Relaxed structures from a DFT study of Ta on Ir's site at the 1/2⟨110⟩ edge dislocation in Ir (Fm-3m)

They can include metastable forms and reference structures, such as a clean host or a free molecule. Learned potentials proposed many of the starting structures, and made any amorphous part.

The defect in the dipole's cell (Ir743Ta), relaxed in PBEsol with the first 506 atoms held:
744
Lattice="42.242 0 0 0.0701 26.5451 2.3458 0 0 9.383" pbc="T T T"
Ir 19.674 1.133 0.743
Ir 2.668 1.22 0.73
Ir 16.853 1.278 0.72
Ir 5.489 1.352 0.706
Ir 8.315 1.439 0.677
Ir 11.181 1.449 0.669
Ir 14.026 1.4 0.69
Ir 28.224 7.383 0.734
Ir 30.926 7.353 0.733
Ir 33.63 7.372 0.733
Ir 36.332 7.435 0.734
Ir 25.526 7.457 0.736
Ir 39.026 7.532 0.736
Ir 22.84 7.565 0.741
Ir 41.702 7.654 0.747
Ir 22.484 0.992 0.763
Ir 42.103 1.085 0.75
Ir 20.177 7.7 0.76
Ir 2.107 7.796 0.775
Ir 17.555 7.863 0.803
Ir 4.707 7.96 0.83
Ir 7.276 8.044 0.896
Ir 9.841 8.022 0.949
Ir 12.414 8.031 0.931
Ir 14.977 8.009 0.867
Ir 6.8 3.602 1.431
Ir 9.733 3.622 1.377
Ir 12.665 3.618 1.392
Ir 23.969 3.109 1.533
Ir 21.181 3.238 1.515
Ir 40.616 3.198 1.523
Ir 1.162 3.329 1.503
Ir 18.383 3.382 1.49
Ir 3.962 3.468 1.474
Ir 15.565 3.534 1.456
Ir 26.924 9.634 1.507
Ir 29.598 9.582 1.502
Ir 32.273 9.576 1.502
Ir 34.949 9.616 1.505
Ir 24.257 9.728 1.515
Ir 37.622 9.698 1.511
Ir 40.283 9.813 1.522
Ir 0.686 9.95 1.541
Ir 21.604 9.854 1.529
Ir 21.813 16.566 1.547
Ir 18.97 10.005 1.554
Ir 3.313 10.1 1.57
Ir 5.931 10.223 1.606
Ir 13.737 10.248 1.623
Ir 16.351 10.158 1.589
Ir 8.541 10.271 1.633
Ir 11.137 10.272 1.638
Ir 0.492 16.664 1.564
Ir 19.172 16.71 1.567
Ir 3.149 16.787 1.577
Ir 16.514 16.827 1.579
Ir 5.818 16.881 1.584
Ir 8.494 16.936 1.588
Ir 11.169 16.945 1.59
Ir 13.844 16.908 1.586
Ir 8.284 5.759 2.011
Ir 11.192 5.761 1.983
Ir 14.15 5.728 2.069
Ir 17.116 5.632 2.23
Ir 5.264 5.703 2.182
Ir 30.916 5.138 2.314
Ir 25.435 5.249 2.306
Ir 28.178 5.171 2.312
Ir 33.652 5.159 2.313
Ir 36.393 5.227 2.308
Ir 39.138 5.327 2.3
Ir 22.684 5.359 2.296
Ir 41.892 5.447 2.288
Ir 19.923 5.49 2.277
Ir 2.424 5.579 2.26
Ir 25.635 11.898 2.285
Ir 22.99 12.017 2.301
Ir 38.904 11.98 2.296
Ir 41.544 12.115 2.315
Ir 20.355 12.164 2.323
Ir 1.937 12.261 2.339
Ir 20.597 18.867 2.339
Ir 21.048 25.434 2.341
Ir 1.424 25.523 2.329
Ir 4.221 25.648 2.309
Ir 18.241 25.573 2.321
Ir 7.017 25.749 2.291
Ir 15.44 25.696 2.301
Ir 9.823 25.798 2.282
Ir 12.638 25.779 2.285
Ir 17.726 12.317 2.352
Ir 4.569 12.395 2.368
Ir 15.094 12.433 2.383
Ir 7.204 12.476 2.398
Ir 9.835 12.503 2.415
Ir 12.462 12.49 2.409
Ir 1.739 18.95 2.353
Ir 17.926 18.993 2.353
Ir 4.428 19.056 2.357
Ir 7.128 19.131 2.358
Ir 15.235 19.091 2.356
Ir 9.832 19.166 2.358
Ir 12.534 19.152 2.358
Ir 6.901 1.404 3.036
Ir 12.611 1.437 3.022
Ir 9.741 1.451 3.015
Ir 21.08 1.062 3.099
Ir 1.263 1.153 3.086
Ir 18.266 1.205 3.077
Ir 4.078 1.289 3.065
Ir 15.44 1.345 3.052
Ir 26.874 7.415 3.08
Ir 29.575 7.362 3.079
Ir 32.278 7.357 3.079
Ir 34.981 7.399 3.079
Ir 24.181 7.507 3.083
Ir 37.68 7.48 3.08
Ir 21.505 7.63 3.094
Ir 40.367 7.59 3.086
Ir 0.788 7.722 3.104
Ir 18.86 7.777 3.123
Ir 3.413 7.877 3.145
Ir 21.742 14.33 3.109
Ir 0.554 14.429 3.126
Ir 19.109 14.479 3.132
Ir 3.196 14.561 3.144
Ir 16.465 14.604 3.149
Ir 19.435 21.139 3.143
Ir 2.979 21.211 3.135
Ir 5.723 21.307 3.128
Ir 13.938 21.339 3.125
Ir 16.682 21.254 3.132
Ir 8.463 21.368 3.123
Ir 11.2 21.38 3.123
Ir 16.264 7.949 3.179
Ir 5.994 8.019 3.209
Ir 13.695 8.034 3.247
Ir 5.849 14.661 3.157
Ir 8.505 14.715 3.168
Ir 11.159 14.723 3.171
Ir 13.813 14.687 3.163
Ir 8.557 8.041 3.273
Ir 11.129 8.018 3.297
Ir 8.262 3.624 3.741
Ir 11.193 3.619 3.722
Ir 19.783 3.308 3.849
Ir 2.56 3.398 3.836
Ir 5.374 3.54 3.803
Ir 16.979 3.456 3.82
Ir 14.134 3.597 3.773
Ir 28.261 9.602 3.85
Ir 30.936 9.573 3.847
Ir 33.611 9.59 3.849
Ir 25.36 3.052 3.886
Ir 39.225 3.137 3.877
Ir 22.576 3.172 3.871
Ir 42.009 3.262 3.859
Ir 25.59 9.676 3.856
Ir 36.286 9.652 3.853
Ir 22.928 9.787 3.867
Ir 38.954 9.752 3.861
Ir 20.285 9.927 3.886
Ir 41.608 9.879 3.876
Ir 2.001 10.024 3.9
Ir 17.659 10.085 3.916
Ir 4.623 10.17 3.934
Ir 20.495 16.641 3.904
Ir 1.818 16.728 3.917
Ir 4.482 16.838 3.927
Ir 17.845 16.773 3.92
Ir 7.156 16.914 3.933
Ir 9.832 16.946 3.935
Ir 12.507 16.933 3.934
Ir 15.18 16.873 3.929
Ir 1.507 23.342 3.911
Ir 20.944 23.258 3.926
Ir 18.154 23.39 3.906
Ir 4.286 23.459 3.897
Ir 7.058 23.548 3.886
Ir 15.374 23.501 3.892
Ir 9.83 23.593 3.882
Ir 12.601 23.575 3.884
Ir 15.043 10.213 3.953
Ir 7.238 10.257 3.968
Ir 9.84 10.274 3.984
Ir 12.435 10.265 3.979
Ir 9.744 5.763 4.33
Ir 6.777 5.737 4.43
Ir 12.648 5.752 4.35
Ir 15.676 5.691 4.517
Ir 24.061 5.301 4.647
Ir 37.765 5.274 4.65
Ir 21.305 5.423 4.634
Ir 40.514 5.385 4.641
Ir 1.031 5.513 4.623
Ir 3.833 5.646 4.58
Ir 18.526 5.561 4.604
Ir 24.311 11.953 4.638
Ir 5.619 25.703 4.646
Ir 14.04 25.745 4.637
Ir 8.418 25.781 4.63
Ir 11.232 25.798 4.628
Ir 29.547 5.148 4.66
Ir 32.284 5.142 4.66
Ir 26.807 5.205 4.655
Ir 35.022 5.188 4.657
Ir 40.225 12.045 4.651
Ir 21.671 12.089 4.657
Ir 0.62 12.187 4.672
Ir 19.04 12.241 4.683
Ir 3.253 12.332 4.699
Ir 5.886 12.443 4.729
Ir 16.41 12.382 4.713
Ir 13.778 12.468 4.744
Ir 19.265 18.933 4.693
Ir 3.081 19.006 4.701
Ir 16.582 19.046 4.701
Ir 5.777 19.098 4.703
Ir 13.885 19.127 4.703
Ir 8.48 19.154 4.704
Ir 11.183 19.165 4.704
Ir 22.454 25.363 4.698
Ir 19.644 25.504 4.677
Ir 42.266 25.457 4.684
Ir 2.823 25.587 4.665
Ir 16.84 25.638 4.656
Ir 8.52 12.495 4.755
Ir 11.148 12.501 4.761
Ir 19.675 1.132 5.434
Ir 42.103 1.085 5.442
Ir 2.668 1.22 5.422
Ir 16.853 1.279 5.411
Ir 5.489 1.353 5.398
Ir 8.315 1.439 5.369
Ir 11.181 1.449 5.36
Ir 14.027 1.4 5.381
Ir 28.224 7.383 5.425
Ir 30.926 7.353 5.424
Ir 33.63 7.372 5.425
Ir 36.332 7.435 5.425
Ir 25.526 7.457 5.427
Ir 39.026 7.532 5.428
Ir 22.84 7.565 5.433
Ir 41.702 7.653 5.439
Ir 23.057 14.252 5.441
Ir 22.484 0.992 5.455
Ir 20.177 7.7 5.451
Ir 2.107 7.796 5.467
Ir 17.555 7.863 5.494
Ir 4.706 7.96 5.521
Ir 20.427 14.406 5.467
Ir 41.478 14.357 5.46
Ir 1.874 14.498 5.481
Ir 17.789 14.546 5.487
Ir 4.521 14.617 5.497
Ir 7.177 14.694 5.509
Ir 9.832 14.725 5.517
Ir 12.485 14.711 5.514
Ir 15.139 14.652 5.502
Ir 20.814 21.075 5.497
Ir 1.604 21.155 5.486
Ir 18.057 21.2 5.483
Ir 4.352 21.263 5.477
Ir 7.094 21.343 5.471
Ir 15.309 21.3 5.474
Ir 9.832 21.38 5.468
Ir 12.568 21.366 5.469
Ir 7.276 8.044 5.588
Ir 9.841 8.022 5.641
Ir 12.414 8.031 5.622
Ir 14.977 8.009 5.559
Ir 15.564 3.534 6.148
Ir 6.8 3.602 6.122
Ir 9.733 3.622 6.068
Ir 12.665 3.618 6.084
Ir 23.969 3.109 6.225
Ir 21.181 3.238 6.207
Ir 40.616 3.198 6.214
Ir 1.162 3.329 6.194
Ir 18.384 3.381 6.181
Ir 3.962 3.468 6.166
Ir 26.924 9.634 6.198
Ir 29.598 9.582 6.194
Ir 32.273 9.576 6.193
Ir 34.949 9.616 6.197
Ir 24.257 9.728 6.206
Ir 37.622 9.698 6.203
Ir 40.283 9.813 6.213
Ir 0.686 9.95 6.232
Ir 21.604 9.854 6.221
Ir 18.97 10.005 6.245
Ir 21.813 16.566 6.238
Ir 2.897 23.403 6.249
Ir 16.763 23.449 6.244
Ir 5.673 23.508 6.236
Ir 13.988 23.544 6.232
Ir 8.444 23.577 6.229
Ir 11.215 23.592 6.228
Ir 3.313 10.1 6.262
Ir 5.931 10.223 6.298
Ir 13.737 10.248 6.314
Ir 16.351 10.158 6.28
Ir 8.541 10.271 6.324
Ir 11.137 10.272 6.33
Ir 0.492 16.664 6.256
Ir 19.172 16.71 6.259
Ir 3.149 16.787 6.269
Ir 16.514 16.827 6.271
Ir 5.818 16.881 6.276
Ir 8.494 16.936 6.28
Ir 11.169 16.945 6.281
Ir 13.844 16.908 6.277
Ir 19.548 23.326 6.261
Ir 8.284 5.759 6.702
Ir 11.192 5.761 6.675
Ir 14.15 5.728 6.76
Ir 17.116 5.632 6.922
Ir 5.264 5.703 6.873
Ir 30.916 5.138 7.006
Ir 25.435 5.249 6.998
Ir 28.178 5.17 7.004
Ir 33.652 5.159 7.005
Ir 36.393 5.227 7
Ir 39.138 5.327 6.992
Ir 22.684 5.359 6.987
Ir 41.892 5.447 6.98
Ir 19.923 5.49 6.968
Ir 2.424 5.579 6.952
Ir 25.635 11.898 6.976
Ir 22.99 12.017 6.993
Ir 38.904 11.98 6.988
Ir 41.544 12.115 7.006
Ir 20.355 12.164 7.015
Ir 1.936 12.261 7.031
Ir 17.726 12.317 7.043
Ir 20.597 18.867 7.031
Ir 1.739 18.95 7.044
Ir 17.926 18.993 7.044
Ir 4.428 19.056 7.048
Ir 7.128 19.131 7.049
Ir 15.235 19.091 7.048
Ir 9.832 19.166 7.05
Ir 12.534 19.152 7.049
Ir 21.048 25.434 7.033
Ir 1.424 25.523 7.02
Ir 4.221 25.648 7.001
Ir 18.241 25.573 7.013
Ir 7.017 25.749 6.983
Ir 15.441 25.696 6.992
Ir 9.823 25.798 6.973
Ir 12.638 25.779 6.977
Ir 4.569 12.395 7.059
Ir 15.094 12.433 7.075
Ir 7.204 12.476 7.089
Ir 9.835 12.503 7.106
Ir 12.462 12.49 7.101
Ir 15.44 1.345 7.743
Ir 6.901 1.405 7.728
Ir 12.611 1.437 7.714
Ir 9.741 1.451 7.706
Ir 21.08 1.062 7.791
Ir 1.264 1.153 7.778
Ir 18.266 1.205 7.769
Ir 4.078 1.289 7.756
Ir 26.874 7.415 7.772
Ir 29.575 7.362 7.77
Ir 32.278 7.357 7.77
Ir 34.981 7.399 7.771
Ir 24.181 7.507 7.775
Ir 37.68 7.48 7.772
Ir 21.505 7.63 7.786
Ir 40.367 7.59 7.777
Ir 0.788 7.722 7.796
Ir 18.86 7.777 7.815
Ir 3.413 7.877 7.837
Ir 21.742 14.33 7.801
Ir 0.554 14.429 7.817
Ir 19.109 14.479 7.824
Ir 3.196 14.561 7.835
Ir 16.465 14.604 7.841
Ir 5.849 14.661 7.849
Ir 19.435 21.139 7.835
Ir 2.979 21.211 7.827
Ir 5.723 21.307 7.819
Ir 13.938 21.339 7.817
Ir 16.682 21.254 7.824
Ir 8.463 21.368 7.815
Ir 11.2 21.38 7.814
Ir 16.264 7.949 7.87
Ir 5.994 8.019 7.9
Ir 13.695 8.034 7.938
Ir 8.505 14.715 7.86
Ir 11.159 14.723 7.863
Ir 13.813 14.687 7.855
Ir 8.558 8.041 7.964
Ir 11.129 8.018 7.988
Ir 8.262 3.625 8.433
Ir 11.194 3.619 8.413
Ir 19.783 3.308 8.541
Ir 2.56 3.398 8.527
Ir 5.374 3.54 8.494
Ir 16.979 3.456 8.511
Ir 14.134 3.597 8.465
Ir 28.261 9.602 8.542
Ir 30.935 9.573 8.539
Ir 33.611 9.59 8.54
Ir 25.59 9.676 8.547
Ir 36.286 9.652 8.545
Ir 25.359 3.052 8.578
Ir 39.225 3.137 8.568
Ir 22.576 3.172 8.562
Ir 42.009 3.262 8.551
Ir 22.928 9.787 8.558
Ir 38.954 9.752 8.553
Ir 20.285 9.927 8.577
Ir 41.608 9.879 8.567
Ir 2.001 10.024 8.591
Ir 17.659 10.085 8.608
Ir 4.623 10.17 8.625
Ir 15.043 10.213 8.644
Ir 20.495 16.641 8.596
Ir 1.818 16.728 8.609
Ir 4.482 16.838 8.619
Ir 17.845 16.773 8.612
Ir 7.156 16.914 8.624
Ir 9.832 16.946 8.627
Ir 12.507 16.933 8.625
Ir 15.18 16.873 8.62
Ir 1.507 23.342 8.603
Ir 20.944 23.258 8.617
Ir 18.154 23.39 8.598
Ir 4.286 23.459 8.588
Ir 7.058 23.548 8.577
Ir 15.374 23.501 8.583
Ir 9.83 23.593 8.574
Ir 12.601 23.575 8.575
Ir 7.238 10.257 8.659
Ir 9.84 10.274 8.675
Ir 12.435 10.265 8.671
Ir 9.744 5.764 9.022
Ir 12.648 5.752 9.041
Ir 6.776 5.737 9.122
Ir 15.676 5.691 9.209
Ir 26.807 5.205 9.347
Ir 35.022 5.188 9.348
Ir 24.061 5.301 9.339
Ir 37.765 5.274 9.342
Ir 21.305 5.423 9.326
Ir 40.515 5.385 9.332
Ir 1.031 5.513 9.315
Ir 3.833 5.646 9.271
Ir 18.526 5.561 9.295
Ir 24.311 11.953 9.33
Ir 40.225 12.045 9.342
Ir 21.671 12.089 9.349
Ir 16.84 25.638 9.348
Ir 5.619 25.703 9.337
Ir 14.04 25.745 9.329
Ir 8.418 25.781 9.322
Ir 11.232 25.798 9.319
Ir 29.547 5.148 9.351
Ir 32.284 5.142 9.352
Ir 0.62 12.187 9.363
Ir 19.04 12.241 9.374
Ir 3.253 12.332 9.39
Ir 5.886 12.443 9.421
Ir 16.41 12.382 9.404
Ir 8.52 12.495 9.446
Ir 13.777 12.468 9.436
Ir 19.265 18.933 9.385
Ir 3.081 19.006 9.393
Ir 16.582 19.046 9.392
Ir 5.777 19.098 9.395
Ir 13.885 19.127 9.395
Ir 8.48 19.154 9.395
Ir 11.183 19.165 9.395
Ir 22.454 25.363 9.389
Ir 19.644 25.504 9.369
Ir 42.266 25.457 9.375
Ir 2.823 25.587 9.356
Ir 11.148 12.501 9.452
Ir 23.057 14.252 10.132
Ir 20.427 14.406 10.159
Ir 41.478 14.357 10.152
Ir 1.874 14.498 10.172
Ir 17.789 14.546 10.179
Ir 4.521 14.617 10.188
Ir 7.177 14.694 10.201
Ir 9.832 14.725 10.209
Ir 12.485 14.711 10.206
Ir 15.139 14.652 10.194
Ir 20.814 21.075 10.189
Ir 1.604 21.155 10.178
Ir 18.057 21.2 10.175
Ir 4.352 21.263 10.168
Ir 7.094 21.343 10.162
Ir 15.309 21.3 10.166
Ir 9.832 21.38 10.16
Ir 12.568 21.366 10.161
Ir 2.897 23.403 10.941
Ir 16.763 23.449 10.936
Ir 5.673 23.508 10.928
Ir 13.988 23.544 10.924
Ir 8.444 23.577 10.92
Ir 11.215 23.592 10.92
Ir 19.548 23.326 10.952
Ir 30.895 0.717 0.806
Ir 33.708 0.745 0.801
Ir 28.086 0.761 0.799
Ir 36.505 0.832 0.785
Ir 25.281 0.863 0.783
Ir 39.306 0.956 0.768
Ir 26.75 2.999 1.545
Ir 35.064 2.985 1.55
Ir 37.832 3.075 1.536
Ir 27.052 16.292 1.479
Ir 29.661 16.25 1.456
Ir 32.252 16.254 1.462
Ir 34.855 16.266 1.475
Ir 24.436 16.41 1.515
Ir 37.473 16.373 1.512
Ir 40.096 16.522 1.544
Ir 29.518 2.938 1.554
Ir 32.291 2.925 1.556
Ir 30.955 18.543 2.128
Ir 25.826 18.548 2.249
Ir 28.392 18.478 2.174
Ir 33.544 18.471 2.189
Ir 36.096 18.516 2.24
Ir 28.288 11.822 2.273
Ir 30.942 11.793 2.266
Ir 33.597 11.808 2.271
Ir 36.254 11.871 2.283
Ir 23.235 18.714 2.307
Ir 38.679 18.678 2.305
Ir 41.314 18.821 2.338
Ir 40.867 25.393 2.347
Ir 29.484 25.096 2.415
Ir 32.395 25.074 2.427
Ir 26.684 25.156 2.39
Ir 35.261 25.153 2.392
Ir 23.858 25.293 2.364
Ir 38.053 25.254 2.366
Ir 29.635 14.022 3.027
Ir 32.261 14.016 3.024
Ir 34.895 14.049 3.046
Ir 27.003 14.072 3.049
Ir 26.682 0.809 3.14
Ir 35.109 0.783 3.142
Ir 23.883 0.926 3.12
Ir 37.905 0.892 3.124
Ir 40.703 1.02 3.105
Ir 37.53 14.145 3.076
Ir 24.371 14.18 3.08
Ir 40.162 14.285 3.103
Ir 0.231 21.095 3.145
Ir 29.487 0.738 3.155
Ir 32.306 0.715 3.15
Ir 36.942 20.829 3.193
Ir 25.015 20.868 3.226
Ir 22.196 21.005 3.163
Ir 39.719 20.967 3.169
Ir 27.985 20.78 3.37
Ir 30.954 20.765 3.475
Ir 33.803 20.76 3.461
Ir 30.956 16.244 3.804
Ir 33.549 16.231 3.82
Ir 25.745 16.341 3.843
Ir 28.357 16.261 3.81
Ir 36.164 16.311 3.839
Ir 30.908 2.925 3.899
Ir 28.133 2.966 3.898
Ir 33.676 2.95 3.898
Ir 36.448 3.027 3.89
Ir 38.782 16.449 3.875
Ir 23.126 16.488 3.878
Ir 41.412 16.595 3.901
Ir 40.968 23.217 3.929
Ir 29.466 22.898 4.029
Ir 35.347 22.919 3.975
Ir 26.567 22.966 3.987
Ir 23.739 23.114 3.952
Ir 38.171 23.081 3.954
Ir 32.392 22.906 4.08
Ir 29.673 18.493 4.486
Ir 32.246 18.495 4.489
Ir 34.803 18.472 4.545
Ir 29.615 11.801 4.613
Ir 32.269 11.795 4.612
Ir 34.926 11.833 4.622
Ir 26.961 11.853 4.624
Ir 37.58 11.92 4.635
Ir 27.11 18.496 4.559
Ir 24.536 18.626 4.625
Ir 37.372 18.6 4.627
Ir 21.922 18.795 4.672
Ir 39.989 18.751 4.671
Ir 0.4 18.888 4.693
Ir 33.832 25.079 4.744
Ir 25.272 25.22 4.719
Ir 36.641 25.183 4.726
Ir 39.464 25.325 4.701
Ir 28.101 25.108 4.755
Ir 30.934 25.069 4.762
Ir 28.32 14.041 5.38
Ir 30.948 14.014 5.369
Ir 33.577 14.024 5.38
Ir 25.687 14.117 5.411
Ir 36.212 14.09 5.406
Ir 38.845 14.213 5.435
Ir 30.902 0.716 5.498
Ir 33.707 0.743 5.493
Ir 28.083 0.765 5.494
Ir 36.504 0.831 5.477
Ir 25.283 0.865 5.476
Ir 39.303 0.956 5.46
Ir 23.598 20.935 5.528
Ir 38.323 20.902 5.537
Ir 41.099 21.031 5.497
Ir 35.553 20.765 5.594
Ir 26.504 20.82 5.653
Ir 29.4 20.761 5.773
Ir 32.352 20.759 5.812
Ir 29.657 16.25 6.15
Ir 29.522 2.936 6.244
Ir 32.292 2.93 6.246
Ir 26.746 3.005 6.238
Ir 35.061 2.983 6.24
Ir 37.835 3.079 6.229
Ir 32.25 16.239 6.154
Ir 27.051 16.29 6.17
Ir 34.857 16.27 6.17
Ir 24.436 16.409 6.207
Ir 37.472 16.374 6.204
Ir 40.095 16.522 6.235
Ir 25.149 23.037 6.311
Ir 36.763 23.012 6.324
Ir 39.571 23.148 6.286
Ir 22.34 23.188 6.283
Ir 0.119 23.281 6.265
Ir 28.007 22.931 6.373
Ir 30.899 22.888 6.409
Ir 33.934 22.855 6.358
Ir 30.954 18.502 6.815
Ir 33.527 18.47 6.848
Ir 25.825 18.548 6.938
Ir 28.388 18.476 6.876
Ir 36.089 18.513 6.942
Ir 28.289 11.824 6.964
Ir 30.942 11.793 6.956
Ir 33.597 11.809 6.961
Ir 36.253 11.873 6.974
Ir 23.236 18.716 6.998
Ir 38.678 18.673 6.996
Ir 41.312 18.822 7.031
Ir 40.865 25.391 7.038
Ir 29.52 25.083 7.116
Ir 32.397 25.07 7.076
Ir 35.222 25.121 7.087
Ir 26.681 25.162 7.082
Ir 23.865 25.29 7.054
Ir 38.061 25.259 7.06
Ir 29.634 14.023 7.719
Ir 32.263 14.012 7.718
Ir 34.896 14.05 7.737
Ir 27.003 14.072 7.741
Ir 29.492 0.731 7.839
Ir 32.304 0.721 7.844
Ir 26.682 0.808 7.83
Ir 35.105 0.783 7.828
Ir 23.884 0.926 7.81
Ir 37.905 0.892 7.813
Ir 40.703 1.02 7.796
Ir 37.53 14.145 7.767
Ir 24.371 14.18 7.772
Ir 40.162 14.285 7.795
Ir 0.232 21.094 7.835
Ir 36.868 20.835 7.93
Ir 24.999 20.865 7.9
Ir 22.196 21.006 7.856
Ir 39.715 20.963 7.852
Ir 30.903 20.746 8.14
Ir 33.899 20.745 8.083
Ir 28.019 20.783 8.1
Ir 30.953 16.224 8.498
Ir 33.554 16.241 8.505
Ir 25.744 16.342 8.534
Ir 28.355 16.261 8.504
Ir 36.164 16.31 8.534
Ir 30.906 2.925 8.591
Ir 33.678 2.95 8.591
Ir 28.134 2.965 8.587
Ir 36.448 3.028 8.58
Ir 38.783 16.447 8.566
Ir 23.126 16.489 8.569
Ir 41.413 16.594 8.592
Ir 23.74 23.115 8.642
Ir 38.171 23.074 8.646
Ir 40.966 23.215 8.62
Ir 32.412 22.867 8.731
Ir 35.322 22.926 8.696
Ir 26.559 22.963 8.678
Ir 29.495 22.903 8.767
Ir 32.245 18.516 9.13
Ir 29.677 18.478 9.188
Ir 29.615 11.801 9.305
Ir 32.269 11.795 9.305
Ir 34.925 11.836 9.314
Ir 26.961 11.855 9.316
Ir 37.58 11.92 9.326
Ir 27.112 18.496 9.25
Ir 34.805 18.47 9.253
Ir 24.538 18.631 9.318
Ir 37.38 18.591 9.315
Ir 21.922 18.794 9.363
Ir 39.989 18.752 9.363
Ir 0.403 18.887 9.384
Ir 28.095 25.106 9.441
Ir 33.806 25.079 9.445
Ir 25.272 25.22 9.414
Ir 36.641 25.184 9.414
Ir 39.461 25.323 9.395
Ir 30.967 25.064 9.457
Ir 28.319 14.04 10.073
Ir 30.949 14.016 10.063
Ir 33.577 14.03 10.072
Ir 25.687 14.119 10.102
Ir 36.214 14.087 10.098
Ir 38.846 14.213 10.127
Ir 23.594 20.937 10.223
Ir 38.344 20.893 10.213
Ir 41.099 21.031 10.19
Ir 26.413 20.806 10.306
Ir 35.377 20.791 10.374
Ta 32.41 20.723 10.483
Ir 29.502 20.757 10.481
Ir 27.986 22.898 11.047
Ir 25.143 23.044 11.008
Ir 36.763 22.996 11.002
Ir 39.571 23.15 10.978
Ir 22.34 23.188 10.974
Ir 0.118 23.281 10.956
Ir 30.99 22.892 11.098
Ir 33.856 22.89 11.076
